Relaxed crystal structures

AlSbO3 (R-3), relaxed in optB86b-vdW:
{"group": "R-3", "cell": {"a": 4.922, "c": 20.218}, "sites": [["Al", "6c", 0, 0, 0.1667], ["Sb", "6c", 0, 0, 0.4006], ["O", "18f", 0.0003, 0.3547, 0.5517]]}

TlAl16Sb15O48 (R3), relaxed in optB86b-vdW:
{"group": "R3", "cell": {"a": 9.886, "c": 39.865}, "sites": [["Tl", "3a", 0, 0, 0], ["Al", "3a", 0, 0, 0.1244], ["Al", "3a", 0, 0, 0.291], ["Al", "3a", 0, 0, 0.6245], ["Al", "3a", 0, 0, 0.7913], ["Al", "9b", 0, 0.4999, 0.1245], ["Al", "9b", 0, 0.5003, 0.7911], ["Al", "9b", 0.0042, 0.5033, 0.2939], ["Al", "9b", 0.1676, 0.83, 0.9605], ["Sb", "3a", 0, 0, 0.4076], ["Sb", "3a", 0, 0, 0.508], ["Sb", "3a", 0, 0, 0.9107], ["Sb", "9b", 0.0002, 0.5, 0.4075], ["Sb", "9b", 0.0003, 0.5041, 0.0093], ["Sb", "9b", 0.1648, 0.8313, 0.242], ["Sb", "9b", 0.1665, 0.3334, 0.8413], ["O", "9b", 0.0002, 0.3256, 0.9858], ["O", "9b", 0.0002, 0.6769, 0.4318], ["O", "9b", 0.0003, 0.793, 0.9897], ["O", "9b", 0.0002, 0.8229, 0.4839], ["O", "9b", 0.0059, 0.8459, 0.6511], ["O", "9b", 0.0102, 0.8439, 0.1506], ["O", "9b", 0.0113, 0.1666, 0.0981], ["O", "9b", 0.0106, 0.3435, 0.1505], ["O", "9b", 0.0127, 0.1694, 0.5988], ["O", "9b", 0.0125, 0.6669, 0.5995], ["O", "9b", 0.1562, 0.4893, 0.0983], ["O", "9b", 0.16, 0.1542, 0.3176], ["O", "9b", 0.1647, 0.4979, 0.6044], ["O", "9b", 0.1663, 0.0102, 0.7652], ["O", "9b", 0.1669, 0.1558, 0.8175], ["O", "9b", 0.1692, 0.0125, 0.2654]]}

YAl16Sb15O48 (R3), relaxed in optB86b-vdW:
{"group": "R3", "cell": {"a": 9.866, "c": 39.572}, "sites": [["Y", "3a", 0, 0, 0], ["Al", "3a", 0, 0, 0.112], ["Al", "3a", 0, 0, 0.2814], ["Al", "3a", 0, 0, 0.6148], ["Al", "3a", 0, 0, 0.7806], ["Al", "9b", 0.0003, 0.5023, 0.6158], ["Al", "9b", 0.0006, 0.4999, 0.1134], ["Al", "9b", 0.1648, 0.8311, 0.6159], ["Al", "9b", 0.1664, 0.8329, 0.1127], ["Sb", "3a", 0, 0, 0.3956], ["Sb", "3a", 0, 0, 0.4973], ["Sb", "3a", 0, 0, 0.8987], ["Sb", "9b", 0.0002, 0.501, 0.9989], ["Sb", "9b", 0.0048, 0.5034, 0.3958], ["Sb", "9b", 0.1653, 0.3335, 0.2313], ["Sb", "9b", 0.1669, 0.8315, 0.8304], ["O", "9b", 0.0003, 0.322, 0.9755], ["O", "9b", 0.0002, 0.8129, 0.9761], ["O", "9b", 0.0014, 0.6783, 0.4201], ["O", "9b", 0.0094, 0.3412, 0.1389], ["O", "9b", 0.0088, 0.8449, 0.6414], ["O", "9b", 0.0098, 0.6669, 0.5882], ["O", "9b", 0.0097, 0.8442, 0.1383], ["O", "9b", 0.0122, 0.1666, 0.0848], ["O", "9b", 0.0119, 0.1682, 0.5888], ["O", "9b", 0.1563, 0.4894, 0.0868], ["O", "9b", 0.156, 0.6667, 0.1395], ["O", "9b", 0.1576, 0.4909, 0.5899], ["O", "9b", 0.164, 0.1551, 0.3079], ["O", "9b", 0.1657, 0.0111, 0.7537], ["O", "9b", 0.1675, 0.1564, 0.8064], ["O", "9b", 0.168, 0.0119, 0.2554]]}

Al16Sb15AsO48 (R3), relaxed in optB86b-vdW:
{"group": "R3", "cell": {"a": 9.828, "c": 40.262}, "sites": [["Al", "3a", 0, 0, 0], ["Al", "3a", 0, 0, 0.1653], ["Al", "3a", 0, 0, 0.4986], ["Al", "3a", 0, 0, 0.6663], ["Al", "9b", 0.0003, 0.5, 0.6665], ["Al", "9b", 0, 0.5001, 0.9996], ["Al", "9b", 0.001, 0.4995, 0.4991], ["Al", "9b", 0.1662, 0.3344, 0.4991], ["Sb", "3a", 0, 0, 0.2831], ["Sb", "3a", 0, 0, 0.3829], ["Sb", "3a", 0, 0, 0.8827], ["Sb", "9b", 0, 0.4994, 0.7822], ["Sb", "9b", 0.0015, 0.5008, 0.3831], ["Sb", "9b", 0.166, 0.8326, 0.2153], ["Sb", "9b", 0.1669, 0.833, 0.6165], ["As", "3a", 0, 0, 0.7868], ["O", "9b", 0.0002, 0.1774, 0.359], ["O", "9b", 0.0002, 0.1788, 0.8591], ["O", "9b", 0.0003, 0.6775, 0.359], ["O", "9b", 0.0001, 0.6779, 0.8577], ["O", "9b", 0.01, 0.1659, 0.5247], ["O", "9b", 0.01, 0.1667, 0.0258], ["O", "9b", 0.0101, 0.3433, 0.4733], ["O", "9b", 0.0109, 0.344, 0.9737], ["O", "9b", 0.0108, 0.8442, 0.9738], ["O", "9b", 0.0124, 0.8435, 0.4726], ["O", "9b", 0.1561, 0.667, 0.9737], ["O", "9b", 0.1662, 0.0102, 0.1914], ["O", "9b", 0.1667, 0.0109, 0.6922], ["O", "9b", 0.1666, 0.156, 0.6402], ["O", "9b", 0.1665, 0.1665, 0.807], ["O", "9b", 0.1685, 0.1564, 0.1393]]}

ScAl16Sb15O48 (R3), relaxed in optB86b-vdW:
{"group": "R3", "cell": {"a": 9.855, "c": 39.837}, "sites": [["Sc", "3a", 0, 0, 0], ["Al", "3a", 0, 0, 0.1192], ["Al", "3a", 0, 0, 0.2881], ["Al", "3a", 0, 0, 0.6215], ["Al", "3a", 0, 0, 0.7866], ["Al", "9b", 0.0003, 0.4998, 0.1197], ["Al", "9b", 0.0003, 0.5016, 0.6222], ["Al", "9b", 0.1654, 0.8317, 0.6222], ["Al", "9b", 0.1664, 0.8329, 0.1195], ["Sb", "3a", 0, 0, 0.4026], ["Sb", "3a", 0, 0, 0.5035], ["Sb", "3a", 0, 0, 0.9049], ["Sb", "9b", 0.0002, 0.5002, 0.0052], ["Sb", "9b", 0.0016, 0.5013, 0.4026], ["Sb", "9b", 0.1658, 0.3335, 0.2381], ["Sb", "9b", 0.1665, 0.8325, 0.8366], ["O", "9b", 0.0002, 0.3227, 0.9814], ["O", "9b", 0.0002, 0.8184, 0.9822], ["O", "9b", 0.0002, 0.8228, 0.4792], ["O", "9b", 0.0007, 0.6778, 0.4268], ["O", "9b", 0.0098, 0.3424, 0.1455], ["O", "9b", 0.0102, 0.6668, 0.5952], ["O", "9b", 0.01, 0.8439, 0.1453], ["O", "9b", 0.0097, 0.8445, 0.6479], ["O", "9b", 0.0121, 0.1666, 0.0925], ["O", "9b", 0.0116, 0.1677, 0.5955], ["O", "9b", 0.1562, 0.4893, 0.0935], ["O", "9b", 0.1577, 0.4909, 0.5962], ["O", "9b", 0.1653, 0.1556, 0.3145], ["O", "9b", 0.1661, 0.0104, 0.7601], ["O", "9b", 0.1675, 0.0115, 0.2621], ["O", "9b", 0.1671, 0.156, 0.8126]]}

GaAl15Sb16O48 (R3), relaxed in optB86b-vdW:
{"group": "R3", "cell": {"a": 9.862, "c": 40.427}, "sites": [["Ga", "3a", 0, 0, 0], ["Al", "3a", 0, 0, 0.1668], ["Al", "3a", 0, 0, 0.5001], ["Al", "3a", 0, 0, 0.6668], ["Al", "9b", 0, 0.5, 0.0001], ["Al", "9b", 0, 0.5, 0.1668], ["Al", "9b", 0, 0.5, 0.5001], ["Al", "9b", 0.1677, 0.3354, 0.0001], ["Sb", "3a", 0, 0, 0.2836], ["Sb", "3a", 0, 0, 0.3832], ["Sb", "3a", 0, 0, 0.7839], ["Sb", "3a", 0, 0, 0.8831], ["Sb", "9b", 0.0001, 0.5, 0.8831], ["Sb", "9b", 0.003, 0.5009, 0.3833], ["Sb", "9b", 0.0031, 0.5022, 0.2834], ["Sb", "9b", 0.1667, 0.3334, 0.1172], ["O", "9b", 0.0003, 0.3234, 0.3591], ["O", "9b", 0.0001, 0.3228, 0.8593], ["O", "9b", 0.0001, 0.6768, 0.3077], ["O", "9b", 0.0001, 0.8228, 0.8593], ["O", "9b", 0.0007, 0.1767, 0.3076], ["O", "9b", 0.0009, 0.824, 0.3593], ["O", "9b", 0.0104, 0.8439, 0.526], ["O", "9b", 0.0107, 0.1668, 0.4743], ["O", "9b", 0.0107, 0.6668, 0.4743], ["O", "9b", 0.0125, 0.173, 0.9731], ["O", "9b", 0.0123, 0.8398, 0.0269], ["O", "9b", 0.1562, 0.4894, 0.4743], ["O", "9b", 0.1663, 0.0115, 0.6408], ["O", "9b", 0.1666, 0.0105, 0.141], ["O", "9b", 0.1665, 0.1549, 0.6927], ["O", "9b", 0.1668, 0.1561, 0.1926]]}

BiAl16Sb15O48 (R3), relaxed in optB86b-vdW:
{"group": "R3", "cell": {"a": 9.856, "c": 40.444}, "sites": [["Bi", "3a", 0, 0, 0], ["Al", "3a", 0, 0, 0.1141], ["Al", "3a", 0, 0, 0.2808], ["Al", "3a", 0, 0, 0.6141], ["Al", "3a", 0, 0, 0.7815], ["Al", "9b", 0.0003, 0.5001, 0.1145], ["Al", "9b", 0.0004, 0.5008, 0.2814], ["Al", "9b", 0.1663, 0.8325, 0.948], ["Al", "9b", 0.1667, 0.3334, 0.1143], ["Sb", "3a", 0, 0, 0.398], ["Sb", "3a", 0, 0, 0.4974], ["Sb", "3a", 0, 0, 0.8987], ["Sb", "9b", 0.0001, 0.4998, 0.8981], ["Sb", "9b", 0, 0.5009, 0.9973], ["Sb", "9b", 0.0019, 0.5011, 0.3982], ["Sb", "9b", 0.1669, 0.8328, 0.8308], ["O", "9b", 0.0002, 0.3229, 0.9739], ["O", "9b", 0.0003, 0.6775, 0.4219], ["O", "9b", 0.0001, 0.8152, 0.9742], ["O", "9b", 0.0102, 0.3433, 0.1401], ["O", "9b", 0.0105, 0.6668, 0.5883], ["O", "9b", 0.0103, 0.8441, 0.1399], ["O", "9b", 0.0095, 0.8445, 0.64], ["O", "9b", 0.0109, 0.1668, 0.0881], ["O", "9b", 0.0111, 0.1674, 0.5885], ["O", "9b", 0.1561, 0.4894, 0.0886], ["O", "9b", 0.1561, 0.6667, 0.1402], ["O", "9b", 0.1571, 0.4903, 0.5893], ["O", "9b", 0.1652, 0.1556, 0.3067], ["O", "9b", 0.1662, 0.011, 0.7554], ["O", "9b", 0.1671, 0.011, 0.2551], ["O", "9b", 0.1671, 0.1564, 0.8071]]}

InAl16Sb15O48 (R3), relaxed in optB86b-vdW:
{"group": "R3", "cell": {"a": 9.881, "c": 39.917}, "sites": [["In", "3a", 0, 0, 0], ["Al", "3a", 0, 0, 0.1297], ["Al", "3a", 0, 0, 0.2964], ["Al", "3a", 0, 0, 0.6298], ["Al", "3a", 0, 0, 0.7965], ["Al", "9b", 0.0039, 0.5041, 0.299], ["Al", "9b", 0.1664, 0.833, 0.1297], ["Al", "9b", 0.1666, 0.3334, 0.4631], ["Al", "9b", 0.1666, 0.8293, 0.9656], ["Sb", "3a", 0, 0, 0.413], ["Sb", "3a", 0, 0, 0.5132], ["Sb", "3a", 0, 0, 0.9149], ["Sb", "9b", 0, 0.4999, 0.4128], ["Sb", "9b", 0.0003, 0.5025, 0.0144], ["Sb", "9b", 0.1657, 0.8322, 0.2472], ["Sb", "9b", 0.1667, 0.3334, 0.8465], ["O", "9b", 0.0002, 0.3248, 0.9907], ["O", "9b", 0.0002, 0.677, 0.4371], ["O", "9b", 0.0002, 0.7987, 0.9942], ["O", "9b", 0.0003, 0.8229, 0.4892], ["O", "9b", 0.006, 0.8454, 0.6564], ["O", "9b", 0.0103, 0.844, 0.1559], ["O", "9b", 0.0112, 0.1666, 0.1034], ["O", "9b", 0.0106, 0.3436, 0.1558], ["O", "9b", 0.0117, 0.6669, 0.6046], ["O", "9b", 0.0129, 0.1694, 0.6041], ["O", "9b", 0.1562, 0.4893, 0.1037], ["O", "9b", 0.1607, 0.1546, 0.3229], ["O", "9b", 0.1664, 0.0101, 0.7705], ["O", "9b", 0.1655, 0.4988, 0.609], ["O", "9b", 0.1669, 0.1558, 0.8228], ["O", "9b", 0.1692, 0.0127, 0.2707]]}
